Relaxed crystal structures

MgAu2Pb (P63/mmc), relaxed in r2SCAN:
{"group": "P6_3/mmc", "cell": {"a": 4.597, "c": 9.417}, "sites": [["Mg", "2a", 0, 0, 0], ["Pb", "2c", "1/3", "2/3", 0.25], ["Au", "4f", "1/3", "2/3", 0.5885]]}

Mg2Au4ZnPb (P63/mmc), relaxed in r2SCAN:
{"group": "P6_3/mmc", "cell": {"a": 4.593, "c": 16.575}, "sites": [["Zn", "2a", 0, 0, 0], ["Au", "4f", "1/3", "2/3", 0.0565], ["Mg", "4f", "2/3", "1/3", 0.1092], ["Au", "4e", 0, 0, 0.1602], ["Pb", "2c", "1/3", "2/3", 0.25]]}

Mg2Cu4ZnPb (P63/mmc), relaxed in r2SCAN:
{"group": "P6_3/mmc", "cell": {"a": 4.352, "c": 15.063}, "sites": [["Zn", "2a", 0, 0, 0], ["Cu", "4f", "1/3", "2/3", 0.0617], ["Mg", "4f", "2/3", "1/3", 0.1111], ["Cu", "4e", 0, 0, 0.1654], ["Pb", "2c", "1/3", "2/3", 0.25]]}

Mg2Rh2Zn3Pb (P63/mmc), relaxed in r2SCAN:
{"group": "P6_3/mmc", "cell": {"a": 4.358, "c": 16.044}, "sites": [["Zn", "2a", 0, 0, 0], ["Zn", "4f", "1/3", "2/3", 0.0668], ["Mg", "4f", "2/3", "1/3", 0.1209], ["Rh", "4e", 0, 0, 0.1596], ["Pb", "2c", "1/3", "2/3", 0.25]]}

Mg2Rh2Zn3Pb (P63/mmc), no spin, relaxed in r2SCAN:
{"group": "P6_3/mmc", "cell": {"a": 4.263, "c": 18.255}, "sites": [["Zn", "2a", 0, 0, 0], ["Zn", "4f", "1/3", "2/3", 0.082], ["Rh", "4f", "2/3", "1/3", 0.0575], ["Mg", "4e", 0, 0, 0.1495], ["Pb", "2c", "1/3", "2/3", 0.25]]}

Mg2AgAu4Pb (P63/mmc), relaxed in r2SCAN:
{"group": "P6_3/mmc", "cell": {"a": 4.607, "c": 17.08}, "sites": [["Ag", "2a", 0, 0, 0], ["Au", "4f", "1/3", "2/3", 0.0678], ["Mg", "4f", "2/3", "1/3", 0.0991], ["Au", "4e", 0, 0, 0.1646], ["Pb", "2c", "1/3", "2/3", 0.25]]}

Mg2Pd3Zn2Pb (P63/mmc), relaxed in r2SCAN:
{"group": "P6_3/mmc", "cell": {"a": 4.348, "c": 16.57}, "sites": [["Pd", "2a", 0, 0, 0], ["Zn", "4f", "1/3", "2/3", 0.0538], ["Mg", "4f", "2/3", "1/3", 0.1157], ["Pd", "4e", 0, 0, 0.1656], ["Pb", "2c", "1/3", "2/3", 0.25]]}

Mg2Pd3Zn2Pb (P63/mmc), no spin, relaxed in r2SCAN:
{"group": "P6_3/mmc", "cell": {"a": 4.33, "c": 17.623}, "sites": [["Pd", "2a", 0, 0, 0], ["Zn", "4f", "1/3", "2/3", 0.0562], ["Pd", "4f", "2/3", "1/3", 0.0905], ["Mg", "4e", 0, 0, 0.1523], ["Pb", "2c", "1/3", "2/3", 0.25]]}
